Relaxed crystal structures

NaNbSiO5 (Cc), relaxed in r2SCAN:
{"group": "Cc", "cell": {"a": 6.779, "b": 8.66, "c": 7.404, "beta": 115.65}, "sites": [["Na", "4a", 0, 0.1681, 0.255], ["Nb", "4a", 0.5038, 0.007, 0.4999], ["Si", "4a", 0.0052, 0.181, 0.7341], ["O", "4a", 0.5051, 0.0729, 0.736], ["O", "4a", 0.1961, 0.0661, 0.8842], ["O", "4a", 0.8148, 0.0657, 0.5839], ["O", "4a", 0.4134, 0.2106, 0.3622], ["O", "4a", 0.5962, 0.2099, 0.1065]]}

Na2Ta2O5F2 (I41md), relaxed in r2SCAN:
{"group": "I4_1md", "cell": {"a": 7.484, "c": 10.259}, "sites": [["Na", "8b", 0, 0.2534, 0.625], ["Ta", "8b", 0, 0.2617, 0.1224], ["O", "16c", 0.1879, 0.1804, 0.0097], ["O", "4a", 0, 0, 0.807], ["F", "4a", 0, 0, 0.2038], ["F", "4a", 0, 0, 0.5033]]}

Na2Nb2O5F2 (I41md), relaxed in r2SCAN:
{"group": "I4_1md", "cell": {"a": 7.493, "c": 10.299}, "sites": [["Na", "8b", 0, 0.2574, 0.625], ["Nb", "8b", 0, 0.2581, 0.1181], ["O", "16c", 0.1885, 0.1797, 0.014], ["O", "4a", 0, 0, 0.8099], ["F", "4a", 0, 0, 0.2076], ["F", "4a", 0, 0, 0.5072]]}

NaTaO2F2 (Pnc2), relaxed in r2SCAN:
{"group": "Pnc2", "cell": {"a": 5.687, "b": 4.924, "c": 5.597}, "sites": [["Ta", "2a", 0, 0, 0], ["Na", "2b", 0.5, 0, 0.357], ["O", "4c", 0.1137, 0.7443, 0.7801], ["F", "4c", 0.694, 0.8218, 0.0398]]}

Na2Ta2O5F2 (Cm), relaxed in r2SCAN:
{"group": "Cm", "cell": {"a": 13.107, "b": 7.362, "c": 7.382, "beta": 125.99}, "sites": [["Ta", "2a", 0.136, 0, 0.882], ["Ta", "2a", 0.1192, 0, 0.3753], ["Ta", "4b", 0.8658, 0.2539, 0.8752], ["Na", "2a", 0.6232, 0, 0.3731], ["Na", "2a", 0.6127, 0, 0.8731], ["Na", "4b", 0.3714, 0.2534, 0.3749], ["F", "4b", -0.0038, 0.1942, 0.7964], ["F", "2a", 0.495, 0, 0.4989], ["F", "2a", 0.7457, 0, 0.2436], ["O", "4b", -0.0031, 0.1909, 0.1811], ["O", "2a", 0.1721, 0, 0.1688], ["O", "2a", 0.8208, 0, 0.8019], ["O", "2a", 0.0558, 0, 0.5608], ["O", "2a", 0.4354, 0, 0.9271], ["O", "4b", 0.2465, 0.1937, 0.9407], ["O", "4b", 0.2461, 0.1874, 0.5581]]}

Na2Ta2O5F2 (P21), relaxed in r2SCAN:
{"group": "P2_1", "cell": {"a": 7.663, "b": 5.447, "c": 13.511, "beta": 98.2}, "sites": [["Ta", "2a", 0.0254, 0.2427, 0.1047], ["Ta", "2a", 0.5265, 0.2453, 0.1042], ["Ta", "2a", 0.0785, 0.75, 0.3023], ["Ta", "2a", 0.5771, 0.7535, 0.3026], ["Na", "2a", 0.2723, 0.7396, 0.0881], ["Na", "2a", 0.7783, 0.7494, 0.1088], ["Na", "2a", 0.3609, 0.196, 0.4362], ["Na", "2a", 0.8608, 0.2627, 0.4167], ["O", "2a", 0.966, 0.9649, 0.0147], ["O", "2a", 0.5417, 0.9666, 0.0135], ["O", "2a", 0.0141, 0.0355, 0.2221], ["O", "2a", 0.5984, 0.031, 0.2198], ["O", "2a", 0.0808, 0.5461, 0.1887], ["O", "2a", 0.5142, 0.5393, 0.1921], ["O", "2a", 0.2766, 0.1761, 0.1057], ["O", "2a", 0.7735, 0.3251, 0.0939], ["O", "2a", 0.3309, 0.8189, 0.3187], ["O", "2a", 0.829, 0.68, 0.312], ["F", "2a", 0.1284, 0.4639, 0.3948], ["F", "2a", 0.5774, 0.485, 0.4074], ["F", "2a", 0.0819, 0.9524, 0.4299], ["F", "2a", 0.6355, 0.9688, 0.425]]}

Na2Ta2O5F2 (Ima2), relaxed in r2SCAN:
{"group": "Ima2", "cell": {"a": 10.437, "b": 7.63, "c": 7.329}, "sites": [["Ta", "4b", 0.25, 0.2489, 0.265], ["Ta", "4a", 0, 0.5, 0.0114], ["Na", "4b", 0.25, 0.7988, 0.2587], ["Na", "4a", 0, 0, 0.0035], ["O", "4b", 0.25, 0.1601, 0.0099], ["O", "8c", 0.3879, 0.4136, 0.2008], ["O", "8c", 0.3806, 0.4341, 0.8209], ["F", "8c", 0.4056, 0.7319, 0.0131]]}

KNaTa2O5F2 (Ima2), relaxed in r2SCAN:
{"group": "Ima2", "cell": {"a": 10.63, "b": 7.612, "c": 7.38}, "sites": [["Ta", "4b", 0.25, 0.2579, 0.265], ["Ta", "4a", 0, 0.5, 0.01], ["K", "4b", 0.25, 0.757, 0.262], ["Na", "4a", 0, 0, 0.0035], ["O", "4b", 0.25, 0.1615, 0.0176], ["O", "8c", 0.3828, 0.4283, 0.2047], ["O", "8c", 0.3825, 0.4231, 0.8288], ["F", "8c", 0.4198, 0.7366, 0.0139]]}
